Relaxed point defects in TeBa3Ge4 (Pnma)

Each is one defect in a periodic cell, named by the atoms that it adds and removes. Nearby atoms may have rearranged, and its site needn't be the most stable one. Unless it was free, the lattice is the bulk crystal's, which may come from another functional.

One Te vacancy (Ba24Ge32Te7), relaxed in r2SCAN+rVV10:
63
Lattice="-9.1713 0 8.9676 -9.1713 0 -8.9676 -18.3426 -13.3632 0" pbc="T T T"
Ba -23.236 -10.027 -7.984
Ba -16.399 -5.822 -7.105
Ba -11.711 -0.799 -6.347
Ge -14.009 -3.285 -6.202
Ge -22.106 -11.343 -4.872
Ge -22.143 -8.752 -4.857
Ge -24.322 -10.088 -4.769
Te -18.343 -6.682 -4.484
Ge -12.363 -3.275 -4.198
Ge -14.542 -4.611 -4.111
Ge -14.579 -2.02 -4.096
Ba -8.856 -3.359 -3.502
Ba -18.016 -3.333 -3.461
Ge -22.677 -10.078 -2.765
Ba -24.974 -12.564 -2.62
Ba -24.87 -7.568 -2.621
Ba -15.673 -7.56 -2.636
Ba -29.462 -12.599 -1.987
Ba -20.302 -12.492 -1.883
Ba -20.286 -7.541 -1.863
Ge -27.261 -10.102 -1.769
Ge -18.049 -10.024 -1.709
Ba -13.449 -3.336 -0.984
Ge -10.002 -4.635 -0.391
Ge -19.159 -2 -0.352
Ge -9.983 -2.04 -0.406
Ge -19.146 -4.59 -0.321
Ge -7.806 -3.35 -0.284
Ge -16.961 -3.258 -0.234
Te -22.928 -6.682 0
Te -13.757 -6.682 0
Te -13.757 0 0
Te -4.586 0 0
Ge -28.896 -10.105 0.234
Ge -19.708 -10.013 0.284
Ge -26.71 -8.773 0.321
Ge -26.697 -11.363 0.352
Ge -17.531 -11.323 0.406
Ge -17.512 -8.728 0.391
Ba -23.244 -10.034 0.97
Ge -9.464 -3.339 1.709
Ge -18.595 -3.261 1.769
Ba -16.412 -5.803 1.857
Ba -7.212 -0.871 1.883
Ba -16.394 -0.764 1.987
Ba -20.987 -5.796 2.621
Ba -11.841 -5.803 2.636
Ba -11.794 -0.864 2.587
Ge -14.06 -3.326 2.777
Ba -27.841 -10.03 3.461
Ba -18.658 -10.005 3.502
Ge -22.012 -11.298 4.098
Ge -22.104 -8.714 4.1
Ge -24.259 -10.071 4.178
Te -18.343 -6.682 4.484
Te -9.171 0 4.484
Ge -12.427 -3.292 4.789
Ge -14.581 -4.65 4.867
Ge -14.673 -2.065 4.869
Ge -22.625 -10.037 6.191
Ba -24.891 -12.499 6.381
Ba -20.273 -7.561 7.111
Ba -13.441 -3.329 7.997
